Relaxed structures from a DFT study of an adlayer of atomic Cl on Si-terminated NiSi2(111)

They can include metastable forms and reference structures, such as a clean host or a free molecule. Learned potentials proposed many of the starting structures, and made any amorphous part.

A slab (ClNi36Si72), relaxed in rev-vdW-DF2 with the first 54 atoms held:
109
Lattice="11.5344 0 0 -5.7672 9.9891 0 0 0 27.5" pbc="T T F"
Si 0 2.22 6
Si 3.845 2.22 6
Si 7.69 2.22 6
Si -1.922 5.55 6
Si 1.922 5.55 6
Si 5.767 5.55 6
Si -3.845 8.879 6
Si 0 8.879 6
Si 3.845 8.879 6
Ni 1.922 1.11 6.785
Ni 5.767 1.11 6.785
Ni 9.612 1.11 6.785
Ni 0 4.44 6.785
Ni 3.845 4.44 6.785
Ni 7.69 4.44 6.785
Ni -1.922 7.769 6.785
Ni 1.922 7.769 6.785
Ni 5.767 7.769 6.785
Si 0 0 7.57
Si 3.845 0 7.57
Si 7.69 0 7.57
Si -1.922 3.33 7.57
Si 1.922 3.33 7.57
Si 5.767 3.33 7.57
Si -3.845 6.659 7.57
Si 0 6.659 7.57
Si 3.845 6.659 7.57
Si 1.922 1.11 9.139
Si 5.767 1.11 9.139
Si 9.612 1.11 9.139
Si 0 4.44 9.139
Si 3.845 4.44 9.139
Si 7.69 4.44 9.139
Si -1.922 7.769 9.139
Si 1.922 7.769 9.139
Si 5.767 7.769 9.139
Ni 0 0 9.924
Ni 3.845 0 9.924
Ni 7.69 0 9.924
Ni -1.922 3.33 9.924
Ni 1.922 3.33 9.924
Ni 5.767 3.33 9.924
Ni -3.845 6.659 9.924
Ni 0 6.659 9.924
Ni 3.845 6.659 9.924
Si 0 2.22 10.709
Si 3.845 2.22 10.709
Si 7.69 2.22 10.709
Si -1.922 5.55 10.709
Si 1.922 5.55 10.709
Si 5.767 5.55 10.709
Si -3.845 8.879 10.709
Si 0 8.879 10.709
Si 3.845 8.879 10.709
Si -1.889 3.312 12.273
Si 1.955 3.311 12.276
Si 5.799 3.312 12.273
Si -3.813 6.641 12.278
Si 0.032 6.64 12.273
Si 3.876 6.639 12.273
Si -5.734 9.972 12.273
Si -1.891 9.97 12.273
Si 1.955 9.97 12.266
Ni 0.032 2.199 13.063
Ni 3.882 2.198 13.063
Ni 7.724 2.196 13.059
Ni -1.886 5.529 13.062
Ni 1.957 5.532 13.063
Ni 5.8 5.529 13.063
Ni -3.81 8.861 13.063
Ni 0.038 8.861 13.059
Ni 3.876 8.861 13.058
Si 7.727 4.419 13.842
Si -1.885 7.747 13.841
Si 5.804 7.748 13.841
Si 1.959 1.09 13.855
Si 5.805 1.088 13.855
Si 9.648 1.088 13.854
Si 0.038 4.418 13.853
Si 3.88 4.417 13.855
Si 1.96 7.75 13.854
Si 0.049 2.184 15.446
Si 3.905 2.185 15.447
Si 7.744 2.192 15.437
Si 1.978 5.525 15.446
Si 0.051 8.846 15.437
Si 3.9 8.847 15.436
Si -1.858 5.512 15.458
Si 5.813 5.513 15.46
Si -3.79 8.858 15.46
Ni 7.745 4.407 16.13
Ni -1.866 7.738 16.13
Ni 5.819 7.74 16.129
Ni 1.977 1.086 16.162
Ni 5.825 1.077 16.164
Ni 9.664 1.077 16.164
Ni 0.063 4.404 16.16
Ni 3.893 4.404 16.162
Ni 1.976 7.741 16.164
Si -1.878 3.305 16.894
Si 1.976 3.299 16.869
Si 5.832 3.306 16.895
Si -3.79 6.628 16.922
Si 0.044 6.633 16.894
Si 3.909 6.634 16.895
Si -5.713 9.947 16.895
Si -1.869 9.945 16.895
Si 1.976 9.958 16.862
Cl -3.802 6.635 19.021

A slab (Cl4Ni36Si72), relaxed in rev-vdW-DF2 with the first 54 atoms held:
112
Lattice="11.5344 0 0 -5.7672 9.9891 0 0 0 27.5" pbc="T T F"
Si 0 2.22 6
Si 3.845 2.22 6
Si 7.69 2.22 6
Si -1.922 5.55 6
Si 1.922 5.55 6
Si 5.767 5.55 6
Si -3.845 8.879 6
Si 0 8.879 6
Si 3.845 8.879 6
Ni 1.922 1.11 6.785
Ni 5.767 1.11 6.785
Ni 9.612 1.11 6.785
Ni 0 4.44 6.785
Ni 3.845 4.44 6.785
Ni 7.69 4.44 6.785
Ni -1.922 7.769 6.785
Ni 1.922 7.769 6.785
Ni 5.767 7.769 6.785
Si 0 0 7.57
Si 3.845 0 7.57
Si 7.69 0 7.57
Si -1.922 3.33 7.57
Si 1.922 3.33 7.57
Si 5.767 3.33 7.57
Si -3.845 6.659 7.57
Si 0 6.659 7.57
Si 3.845 6.659 7.57
Si 1.922 1.11 9.139
Si 5.767 1.11 9.139
Si 9.612 1.11 9.139
Si 0 4.44 9.139
Si 3.845 4.44 9.139
Si 7.69 4.44 9.139
Si -1.922 7.769 9.139
Si 1.922 7.769 9.139
Si 5.767 7.769 9.139
Ni 0 0 9.924
Ni 3.845 0 9.924
Ni 7.69 0 9.924
Ni -1.922 3.33 9.924
Ni 1.922 3.33 9.924
Ni 5.767 3.33 9.924
Ni -3.845 6.659 9.924
Ni 0 6.659 9.924
Ni 3.845 6.659 9.924
Si 0 2.22 10.709
Si 3.845 2.22 10.709
Si 7.69 2.22 10.709
Si -1.922 5.55 10.709
Si 1.922 5.55 10.709
Si 5.767 5.55 10.709
Si -3.845 8.879 10.709
Si 0 8.879 10.709
Si 3.845 8.879 10.709
Si -1.891 3.312 12.274
Si 1.953 3.313 12.284
Si 5.798 3.312 12.282
Si -3.814 6.643 12.291
Si 0.03 6.642 12.276
Si 3.875 6.641 12.284
Si -5.736 9.971 12.291
Si -1.893 9.971 12.291
Si 1.954 9.97 12.274
Ni 0.029 2.206 13.048
Ni 3.881 2.202 13.048
Ni 7.725 2.199 13.04
Ni -1.889 5.527 13.046
Ni 5.801 5.527 13.048
Ni 0.036 8.861 13.046
Ni 3.871 8.861 13.048
Ni 1.95 5.533 13.053
Ni -3.81 8.859 13.055
Si 1.955 1.093 13.846
Si -1.886 7.748 13.848
Si 5.798 7.749 13.846
Si 5.803 1.093 13.851
Si 9.646 1.09 13.854
Si 0.033 4.421 13.868
Si 3.878 4.42 13.858
Si 7.722 4.417 13.851
Si 1.955 7.75 13.868
Si 7.752 2.184 15.443
Si 1.976 5.518 15.449
Si 0.054 2.197 15.462
Si 3.906 2.191 15.49
Si -1.863 5.511 15.453
Si 5.823 5.511 15.49
Si -3.787 8.846 15.526
Si 0.063 8.846 15.453
Si 3.891 8.844 15.462
Ni 1.976 1.085 16.111
Ni 5.834 1.075 16.119
Ni 9.671 1.076 16.138
Ni 3.892 4.412 16.141
Ni 7.753 4.399 16.119
Ni -1.856 7.731 16.114
Ni 5.815 7.734 16.111
Ni 0.059 4.41 16.172
Ni 1.977 7.733 16.172
Si -1.89 3.296 16.913
Si 1.98 3.283 16.92
Si 0.036 6.639 16.903
Si 3.914 6.633 16.921
Si 1.968 9.977 16.913
Si 5.826 3.296 16.979
Si -3.789 6.622 16.97
Si -5.713 9.957 16.968
Si -1.862 9.96 16.97
Cl 5.765 3.33 19.064
Cl -3.802 6.646 19.053
Cl -5.743 9.974 19.054
Cl -1.89 9.958 19.053

A slab (Cl4Ni36Si72), relaxed in rev-vdW-DF2 with the first 54 atoms held:
112
Lattice="11.5344 0 0 -5.7672 9.9891 0 0 0 27.5" pbc="T T F"
Si 0 2.22 6
Si 3.845 2.22 6
Si 7.69 2.22 6
Si -1.922 5.55 6
Si 1.922 5.55 6
Si 5.767 5.55 6
Si -3.845 8.879 6
Si 0 8.879 6
Si 3.845 8.879 6
Ni 1.922 1.11 6.785
Ni 5.767 1.11 6.785
Ni 9.612 1.11 6.785
Ni 0 4.44 6.785
Ni 3.845 4.44 6.785
Ni 7.69 4.44 6.785
Ni -1.922 7.769 6.785
Ni 1.922 7.769 6.785
Ni 5.767 7.769 6.785
Si 0 0 7.57
Si 3.845 0 7.57
Si 7.69 0 7.57
Si -1.922 3.33 7.57
Si 1.922 3.33 7.57
Si 5.767 3.33 7.57
Si -3.845 6.659 7.57
Si 0 6.659 7.57
Si 3.845 6.659 7.57
Si 1.922 1.11 9.139
Si 5.767 1.11 9.139
Si 9.612 1.11 9.139
Si 0 4.44 9.139
Si 3.845 4.44 9.139
Si 7.69 4.44 9.139
Si -1.922 7.769 9.139
Si 1.922 7.769 9.139
Si 5.767 7.769 9.139
Ni 0 0 9.924
Ni 3.845 0 9.924
Ni 7.69 0 9.924
Ni -1.922 3.33 9.924
Ni 1.922 3.33 9.924
Ni 5.767 3.33 9.924
Ni -3.845 6.659 9.924
Ni 0 6.659 9.924
Ni 3.845 6.659 9.924
Si 0 2.22 10.709
Si 3.845 2.22 10.709
Si 7.69 2.22 10.709
Si -1.922 5.55 10.709
Si 1.922 5.55 10.709
Si 5.767 5.55 10.709
Si -3.845 8.879 10.709
Si 0 8.879 10.709
Si 3.845 8.879 10.709
Si -1.892 3.313 12.275
Si 1.954 3.312 12.283
Si 5.798 3.314 12.281
Si -3.815 6.642 12.283
Si 0.03 6.641 12.275
Si 3.875 6.642 12.291
Si -5.738 9.972 12.291
Si -1.893 9.97 12.281
Si 1.952 9.972 12.281
Ni 0.03 2.208 13.049
Ni 3.879 2.2 13.042
Ni 7.722 2.203 13.045
Ni -1.89 5.531 13.048
Ni 1.948 5.529 13.049
Ni 5.804 5.528 13.049
Ni -3.808 8.858 13.049
Ni 0.03 8.859 13.045
Ni 3.873 8.863 13.052
Si 1.956 1.089 13.848
Si 5.8 1.091 13.849
Si 3.88 4.421 13.848
Si 5.797 7.752 13.85
Si 9.648 1.093 13.856
Si 0.031 4.422 13.872
Si 7.723 4.418 13.859
Si 1.955 7.747 13.856
Si -1.887 7.752 13.859
Si -1.87 5.519 15.44
Si 0.057 2.195 15.463
Si 3.898 2.189 15.48
Si 7.744 2.186 15.452
Si 1.973 5.512 15.464
Si 5.827 5.515 15.485
Si -3.785 8.845 15.485
Si 0.057 8.85 15.452
Si 3.898 8.849 15.491
Ni 1.972 1.081 16.113
Ni 5.825 1.077 16.117
Ni 9.668 1.082 16.136
Ni 3.895 4.411 16.113
Ni 7.753 4.405 16.143
Ni -1.861 7.731 16.143
Ni 1.975 7.735 16.137
Ni 5.825 7.736 16.114
Ni 0.049 4.411 16.174
Si -1.878 3.291 16.902
Si 1.997 3.287 16.932
Si -3.806 6.637 16.926
Si 0.056 6.64 16.902
Si 1.962 9.966 16.919
Si 5.812 3.298 16.972
Si 3.902 6.627 16.974
Si -5.71 9.956 16.974
Si -1.873 9.966 16.971
Cl 5.843 3.328 19.057
Cl 3.848 6.652 19.058
Cl -1.882 9.925 19.057
Cl -5.765 9.988 19.058

A slab (Cl4Ni36Si72), relaxed in rev-vdW-DF2 with the first 54 atoms held:
112
Lattice="11.5344 0 0 -5.7672 9.9891 0 0 0 27.5" pbc="T T F"
Si 0 2.22 6
Si 3.845 2.22 6
Si 7.69 2.22 6
Si -1.922 5.55 6
Si 1.922 5.55 6
Si 5.767 5.55 6
Si -3.845 8.879 6
Si 0 8.879 6
Si 3.845 8.879 6
Ni 1.922 1.11 6.785
Ni 5.767 1.11 6.785
Ni 9.612 1.11 6.785
Ni 0 4.44 6.785
Ni 3.845 4.44 6.785
Ni 7.69 4.44 6.785
Ni -1.922 7.769 6.785
Ni 1.922 7.769 6.785
Ni 5.767 7.769 6.785
Si 0 0 7.57
Si 3.845 0 7.57
Si 7.69 0 7.57
Si -1.922 3.33 7.57
Si 1.922 3.33 7.57
Si 5.767 3.33 7.57
Si -3.845 6.659 7.57
Si 0 6.659 7.57
Si 3.845 6.659 7.57
Si 1.922 1.11 9.139
Si 5.767 1.11 9.139
Si 9.612 1.11 9.139
Si 0 4.44 9.139
Si 3.845 4.44 9.139
Si 7.69 4.44 9.139
Si -1.922 7.769 9.139
Si 1.922 7.769 9.139
Si 5.767 7.769 9.139
Ni 0 0 9.924
Ni 3.845 0 9.924
Ni 7.69 0 9.924
Ni -1.922 3.33 9.924
Ni 1.922 3.33 9.924
Ni 5.767 3.33 9.924
Ni -3.845 6.659 9.924
Ni 0 6.659 9.924
Ni 3.845 6.659 9.924
Si 0 2.22 10.709
Si 3.845 2.22 10.709
Si 7.69 2.22 10.709
Si -1.922 5.55 10.709
Si 1.922 5.55 10.709
Si 5.767 5.55 10.709
Si -3.845 8.879 10.709
Si 0 8.879 10.709
Si 3.845 8.879 10.709
Si -1.891 3.311 12.289
Si 1.953 3.311 12.284
Si 5.8 3.312 12.282
Si -3.812 6.641 12.283
Si 0.032 6.641 12.282
Si 3.877 6.641 12.273
Si -5.737 9.971 12.282
Si -1.892 9.971 12.282
Si 1.953 9.971 12.284
Ni 0.033 2.199 13.049
Ni 3.879 2.203 13.049
Ni 7.722 2.2 13.048
Ni -1.887 5.531 13.05
Ni 1.96 5.533 13.043
Ni 5.797 5.531 13.043
Ni -3.814 8.86 13.048
Ni 0.033 8.858 13.048
Ni 3.879 8.854 13.045
Si 7.724 4.423 13.85
Si 1.96 1.092 13.86
Si 5.802 1.086 13.86
Si 9.643 1.087 13.851
Si 0.038 4.418 13.851
Si 3.878 4.42 13.861
Si 5.803 7.747 13.861
Si -1.891 7.751 13.86
Si 1.958 7.751 13.862
Si 0.06 2.185 15.487
Si 3.904 2.188 15.463
Si 7.744 2.185 15.488
Si -1.864 5.519 15.488
Si 1.98 5.524 15.454
Si 5.817 5.514 15.455
Si -3.791 8.847 15.463
Si 0.058 8.844 15.463
Si 3.908 8.843 15.455
Ni 1.984 1.073 16.14
Ni 5.819 1.075 16.141
Ni 9.673 1.071 16.116
Ni 0.061 4.412 16.116
Ni 3.898 4.408 16.142
Ni 7.741 4.407 16.114
Ni -1.863 7.741 16.14
Ni 1.984 7.739 16.143
Ni 5.825 7.732 16.143
Si 5.83 3.308 16.929
Si 0.058 6.616 16.928
Si 3.899 6.628 16.921
Si -5.725 9.96 16.927
Si -1.868 9.958 16.917
Si -1.866 3.297 16.967
Si 1.975 3.299 16.973
Si -3.788 6.623 16.974
Si 1.981 9.96 16.975
Cl -1.872 3.301 19.049
Cl 2.006 3.266 19.061
Cl -3.782 6.669 19.061
Cl 1.937 9.947 19.062

A slab (Cl6Ni36Si72), relaxed in rev-vdW-DF2 with the first 54 atoms held:
114
Lattice="11.5344 0 0 -5.7672 9.9891 0 0 0 27.5" pbc="T T F"
Si 0 2.22 6
Si 3.845 2.22 6
Si 7.69 2.22 6
Si -1.922 5.55 6
Si 1.922 5.55 6
Si 5.767 5.55 6
Si -3.845 8.879 6
Si 0 8.879 6
Si 3.845 8.879 6
Ni 1.922 1.11 6.785
Ni 5.767 1.11 6.785
Ni 9.612 1.11 6.785
Ni 0 4.44 6.785
Ni 3.845 4.44 6.785
Ni 7.69 4.44 6.785
Ni -1.922 7.769 6.785
Ni 1.922 7.769 6.785
Ni 5.767 7.769 6.785
Si 0 0 7.57
Si 3.845 0 7.57
Si 7.69 0 7.57
Si -1.922 3.33 7.57
Si 1.922 3.33 7.57
Si 5.767 3.33 7.57
Si -3.845 6.659 7.57
Si 0 6.659 7.57
Si 3.845 6.659 7.57
Si 1.922 1.11 9.139
Si 5.767 1.11 9.139
Si 9.612 1.11 9.139
Si 0 4.44 9.139
Si 3.845 4.44 9.139
Si 7.69 4.44 9.139
Si -1.922 7.769 9.139
Si 1.922 7.769 9.139
Si 5.767 7.769 9.139
Ni 0 0 9.924
Ni 3.845 0 9.924
Ni 7.69 0 9.924
Ni -1.922 3.33 9.924
Ni 1.922 3.33 9.924
Ni 5.767 3.33 9.924
Ni -3.845 6.659 9.924
Ni 0 6.659 9.924
Ni 3.845 6.659 9.924
Si 0 2.22 10.709
Si 3.845 2.22 10.709
Si 7.69 2.22 10.709
Si -1.922 5.55 10.709
Si 1.922 5.55 10.709
Si 5.767 5.55 10.709
Si -3.845 8.879 10.709
Si 0 8.879 10.709
Si 3.845 8.879 10.709
Si -1.894 3.311 12.281
Si 1.95 3.31 12.3
Si 5.797 3.312 12.303
Si -3.813 6.641 12.293
Si 0.029 6.642 12.29
Si 3.875 6.645 12.3
Si -5.737 9.971 12.282
Si -1.891 9.97 12.293
Si 1.952 9.973 12.281
Ni 0.024 2.196 13.04
Ni 3.875 2.194 13.044
Ni 7.726 2.198 13.041
Ni -1.889 5.529 13.033
Ni 1.948 5.535 13.041
Ni 5.804 5.536 13.044
Ni -3.812 8.86 13.032
Ni 0.034 8.86 13.033
Ni 3.877 8.87 13.04
Si 1.95 1.089 13.848
Si 5.803 1.089 13.849
Si 0.031 4.417 13.848
Si 3.875 4.422 13.819
Si 7.725 4.418 13.849
Si -1.889 7.75 13.836
Si 1.957 7.753 13.848
Si 5.798 7.755 13.848
Si 9.644 1.091 13.877
Si 0.044 2.182 15.459
Si 3.9 2.182 15.527
Si 7.753 2.183 15.458
Si -1.869 5.519 15.478
Si 1.971 5.521 15.524
Si 5.827 5.52 15.527
Si -3.786 8.845 15.48
Si 0.052 8.847 15.478
Si 3.899 8.859 15.459
Ni 1.968 1.074 16.11
Ni 5.832 1.076 16.112
Ni 0.048 4.399 16.111
Ni 3.9 4.407 16.065
Ni 7.751 4.399 16.112
Ni -1.865 7.735 16.085
Ni 1.981 7.747 16.111
Ni 5.821 7.746 16.11
Ni 9.667 1.077 16.18
Si -1.869 3.317 16.931
Si -5.699 9.949 16.929
Si 1.96 9.948 16.931
Si 1.977 3.296 16.969
Si 5.82 3.298 16.971
Si -3.783 6.631 16.983
Si 0.048 6.631 16.982
Si 3.901 6.627 16.969
Si -1.868 9.948 16.983
Cl 1.986 3.304 19.046
Cl 5.81 3.304 19.048
Cl 3.899 6.616 19.046
Cl -3.804 6.623 19.06
Cl 0.068 6.619 19.06
Cl -1.871 9.97 19.06

A slab (Cl6Ni36Si72), relaxed in rev-vdW-DF2 with the first 54 atoms held:
114
Lattice="11.5344 0 0 -5.7672 9.9891 0 0 0 27.5" pbc="T T F"
Si 0 2.22 6
Si 3.845 2.22 6
Si 7.69 2.22 6
Si -1.922 5.55 6
Si 1.922 5.55 6
Si 5.767 5.55 6
Si -3.845 8.879 6
Si 0 8.879 6
Si 3.845 8.879 6
Ni 1.922 1.11 6.785
Ni 5.767 1.11 6.785
Ni 9.612 1.11 6.785
Ni 0 4.44 6.785
Ni 3.845 4.44 6.785
Ni 7.69 4.44 6.785
Ni -1.922 7.769 6.785
Ni 1.922 7.769 6.785
Ni 5.767 7.769 6.785
Si 0 0 7.57
Si 3.845 0 7.57
Si 7.69 0 7.57
Si -1.922 3.33 7.57
Si 1.922 3.33 7.57
Si 5.767 3.33 7.57
Si -3.845 6.659 7.57
Si 0 6.659 7.57
Si 3.845 6.659 7.57
Si 1.922 1.11 9.139
Si 5.767 1.11 9.139
Si 9.612 1.11 9.139
Si 0 4.44 9.139
Si 3.845 4.44 9.139
Si 7.69 4.44 9.139
Si -1.922 7.769 9.139
Si 1.922 7.769 9.139
Si 5.767 7.769 9.139
Ni 0 0 9.924
Ni 3.845 0 9.924
Ni 7.69 0 9.924
Ni -1.922 3.33 9.924
Ni 1.922 3.33 9.924
Ni 5.767 3.33 9.924
Ni -3.845 6.659 9.924
Ni 0 6.659 9.924
Ni 3.845 6.659 9.924
Si 0 2.22 10.709
Si 3.845 2.22 10.709
Si 7.69 2.22 10.709
Si -1.922 5.55 10.709
Si 1.922 5.55 10.709
Si 5.767 5.55 10.709
Si -3.845 8.879 10.709
Si 0 8.879 10.709
Si 3.845 8.879 10.709
Si -1.893 3.312 12.29
Si 1.953 3.312 12.287
Si 5.799 3.308 12.293
Si -3.814 6.64 12.303
Si 0.029 6.643 12.28
Si 3.873 6.64 12.293
Si -5.738 9.972 12.299
Si -1.892 9.97 12.293
Si 1.949 9.97 12.28
Ni 0.031 2.206 13.041
Ni 3.881 2.2 13.035
Ni 7.721 2.193 13.034
Ni -1.886 5.532 13.037
Ni 1.949 5.534 13.04
Ni 5.798 5.525 13.041
Ni -3.81 8.859 13.044
Ni 0.036 8.86 13.037
Ni 3.866 8.862 13.037
Si 1.955 1.093 13.847
Si 3.871 4.42 13.847
Si 7.727 4.415 13.832
Si -1.885 7.752 13.85
Si 5.791 7.754 13.823
Si 5.797 1.089 13.853
Si 9.649 1.094 13.851
Si 0.032 4.42 13.863
Si 1.953 7.747 13.864
Si 0.055 2.191 15.486
Si 3.903 2.185 15.483
Si 7.744 2.182 15.479
Si -1.865 5.514 15.482
Si 1.97 5.515 15.457
Si 5.823 5.511 15.529
Si -3.786 8.848 15.527
Si 0.06 8.845 15.453
Si 3.89 8.847 15.485
Ni 1.979 1.083 16.11
Ni 5.827 1.069 16.115
Ni 9.666 1.075 16.114
Ni 0.057 4.409 16.143
Ni 3.892 4.404 16.109
Ni 7.75 4.4 16.079
Ni -1.857 7.734 16.112
Ni 1.973 7.732 16.145
Ni 5.818 7.738 16.067
Si 1.983 3.294 16.933
Si 0.047 6.632 16.929
Si 1.977 9.968 16.939
Si -1.875 3.294 16.986
Si 5.827 3.294 16.979
Si -3.794 6.622 16.966
Si 3.904 6.628 16.973
Si -5.716 9.954 16.975
Si -1.865 9.958 16.985
Cl -3.807 6.633 19.04
Cl -1.84 3.31 19.066
Cl 5.817 3.299 19.057
Cl 3.883 6.641 19.052
Cl -5.702 9.947 19.052
Cl -1.867 9.952 19.066

A slab (Cl6Ni36Si72), relaxed in rev-vdW-DF2 with the first 54 atoms held:
114
Lattice="11.5344 0 0 -5.7672 9.9891 0 0 0 27.5" pbc="T T F"
Si 0 2.22 6
Si 3.845 2.22 6
Si 7.69 2.22 6
Si -1.922 5.55 6
Si 1.922 5.55 6
Si 5.767 5.55 6
Si -3.845 8.879 6
Si 0 8.879 6
Si 3.845 8.879 6
Ni 1.922 1.11 6.785
Ni 5.767 1.11 6.785
Ni 9.612 1.11 6.785
Ni 0 4.44 6.785
Ni 3.845 4.44 6.785
Ni 7.69 4.44 6.785
Ni -1.922 7.769 6.785
Ni 1.922 7.769 6.785
Ni 5.767 7.769 6.785
Si 0 0 7.57
Si 3.845 0 7.57
Si 7.69 0 7.57
Si -1.922 3.33 7.57
Si 1.922 3.33 7.57
Si 5.767 3.33 7.57
Si -3.845 6.659 7.57
Si 0 6.659 7.57
Si 3.845 6.659 7.57
Si 1.922 1.11 9.139
Si 5.767 1.11 9.139
Si 9.612 1.11 9.139
Si 0 4.44 9.139
Si 3.845 4.44 9.139
Si 7.69 4.44 9.139
Si -1.922 7.769 9.139
Si 1.922 7.769 9.139
Si 5.767 7.769 9.139
Ni 0 0 9.924
Ni 3.845 0 9.924
Ni 7.69 0 9.924
Ni -1.922 3.33 9.924
Ni 1.922 3.33 9.924
Ni 5.767 3.33 9.924
Ni -3.845 6.659 9.924
Ni 0 6.659 9.924
Ni 3.845 6.659 9.924
Si 0 2.22 10.709
Si 3.845 2.22 10.709
Si 7.69 2.22 10.709
Si -1.922 5.55 10.709
Si 1.922 5.55 10.709
Si 5.767 5.55 10.709
Si -3.845 8.879 10.709
Si 0 8.879 10.709
Si 3.845 8.879 10.709
Si -1.894 3.313 12.291
Si 1.951 3.313 12.291
Si 5.796 3.313 12.288
Si -3.816 6.643 12.291
Si 0.029 6.643 12.288
Si 3.873 6.643 12.291
Si -5.738 9.972 12.288
Si -1.894 9.973 12.291
Si 1.951 9.972 12.291
Ni 0.029 2.2 13.038
Ni 3.877 2.204 13.038
Ni 7.719 2.203 13.038
Ni -1.891 5.534 13.038
Ni 1.952 5.533 13.038
Ni 5.797 5.53 13.038
Ni -3.816 8.862 13.038
Ni 0.03 8.86 13.038
Ni 3.876 8.864 13.038
Si 1.958 1.096 13.852
Si 5.797 1.086 13.851
Si 9.638 1.095 13.853
Si 0.03 4.416 13.851
Si 3.871 4.425 13.853
Si 7.725 4.425 13.852
Si 5.797 7.746 13.851
Si -1.896 7.754 13.853
Si 1.958 7.755 13.852
Si 0.053 2.187 15.485
Si 3.9 2.191 15.485
Si 7.741 2.19 15.487
Si -1.867 5.52 15.485
Si 1.974 5.52 15.487
Si 5.82 5.516 15.485
Si -3.793 8.849 15.487
Si 0.053 8.846 15.485
Si 3.9 8.85 15.485
Ni 1.977 1.079 16.113
Ni 5.821 1.078 16.113
Ni 9.666 1.079 16.113
Ni 0.054 4.408 16.113
Ni 3.898 4.409 16.113
Ni 7.744 4.409 16.113
Ni -1.868 7.738 16.113
Ni 1.977 7.739 16.113
Ni 5.821 7.737 16.113
Si 5.818 3.3 16.942
Si 0.051 6.63 16.941
Si -5.716 9.96 16.941
Si -1.871 3.3 16.985
Si 1.973 3.3 16.985
Si -3.794 6.63 16.985
Si 3.896 6.63 16.985
Si -1.871 9.96 16.985
Si 1.974 9.96 16.985
Cl -1.869 3.294 19.064
Cl 1.98 3.299 19.064
Cl -3.788 6.628 19.064
Cl 3.9 6.623 19.064
Cl -1.867 9.954 19.064
Cl 1.978 9.959 19.064

A slab (Cl9Ni36Si72), relaxed in rev-vdW-DF2 with the first 54 atoms held:
117
Lattice="11.5344 0 0 -5.7672 9.9891 0 0 0 27.5" pbc="T T F"
Si 0 2.22 6
Si 3.845 2.22 6
Si 7.69 2.22 6
Si -1.922 5.55 6
Si 1.922 5.55 6
Si 5.767 5.55 6
Si -3.845 8.879 6
Si 0 8.879 6
Si 3.845 8.879 6
Ni 1.922 1.11 6.785
Ni 5.767 1.11 6.785
Ni 9.612 1.11 6.785
Ni 0 4.44 6.785
Ni 3.845 4.44 6.785
Ni 7.69 4.44 6.785
Ni -1.922 7.769 6.785
Ni 1.922 7.769 6.785
Ni 5.767 7.769 6.785
Si 0 0 7.57
Si 3.845 0 7.57
Si 7.69 0 7.57
Si -1.922 3.33 7.57
Si 1.922 3.33 7.57
Si 5.767 3.33 7.57
Si -3.845 6.659 7.57
Si 0 6.659 7.57
Si 3.845 6.659 7.57
Si 1.922 1.11 9.139
Si 5.767 1.11 9.139
Si 9.612 1.11 9.139
Si 0 4.44 9.139
Si 3.845 4.44 9.139
Si 7.69 4.44 9.139
Si -1.922 7.769 9.139
Si 1.922 7.769 9.139
Si 5.767 7.769 9.139
Ni 0 0 9.924
Ni 3.845 0 9.924
Ni 7.69 0 9.924
Ni -1.922 3.33 9.924
Ni 1.922 3.33 9.924
Ni 5.767 3.33 9.924
Ni -3.845 6.659 9.924
Ni 0 6.659 9.924
Ni 3.845 6.659 9.924
Si 0 2.22 10.709
Si 3.845 2.22 10.709
Si 7.69 2.22 10.709
Si -1.922 5.55 10.709
Si 1.922 5.55 10.709
Si 5.767 5.55 10.709
Si -3.845 8.879 10.709
Si 0 8.879 10.709
Si 3.845 8.879 10.709
Si -1.893 3.312 12.302
Si 1.951 3.312 12.302
Si 5.796 3.312 12.302
Si -3.816 6.642 12.302
Si 0.029 6.642 12.302
Si 3.874 6.642 12.302
Si -5.738 9.972 12.302
Si -1.894 9.972 12.302
Si 1.951 9.972 12.302
Ni 0.031 2.201 13.029
Ni 3.875 2.201 13.029
Ni 7.72 2.201 13.029
Ni -1.892 5.531 13.029
Ni 1.953 5.531 13.029
Ni 5.798 5.531 13.029
Ni -3.814 8.861 13.029
Ni 0.03 8.861 13.029
Ni 3.875 8.861 13.029
Si 1.953 1.092 13.825
Si 5.797 1.091 13.824
Si 9.642 1.092 13.824
Si 0.03 4.421 13.824
Si 3.875 4.421 13.825
Si 7.72 4.421 13.825
Si -1.892 7.751 13.825
Si 1.953 7.751 13.825
Si 5.798 7.751 13.825
Si 0.054 2.186 15.514
Si 3.899 2.187 15.514
Si 7.743 2.187 15.514
Si -1.868 5.516 15.514
Si 1.976 5.517 15.514
Si 5.821 5.516 15.514
Si -3.79 8.846 15.514
Si 0.053 8.847 15.514
Si 3.899 8.846 15.514
Ni 1.979 1.076 16.072
Ni 5.822 1.077 16.07
Ni 9.667 1.076 16.07
Ni 0.055 4.405 16.07
Ni 3.9 4.406 16.071
Ni 7.745 4.406 16.071
Ni -1.867 7.735 16.071
Ni 1.977 7.736 16.071
Ni 5.823 7.736 16.071
Si -1.867 3.296 16.972
Si 1.978 3.296 16.973
Si 5.822 3.296 16.972
Si -3.79 6.625 16.972
Si 0.055 6.626 16.972
Si 3.9 6.626 16.972
Si -5.712 9.955 16.973
Si -1.867 9.956 16.972
Si 1.977 9.955 16.972
Cl -1.873 3.299 19.042
Cl 1.974 3.297 19.043
Cl 5.817 3.3 19.042
Cl -3.795 6.628 19.042
Cl 0.05 6.628 19.042
Cl 3.896 6.629 19.042
Cl -5.717 9.959 19.042
Cl -1.872 9.956 19.042
Cl 1.972 9.959 19.042
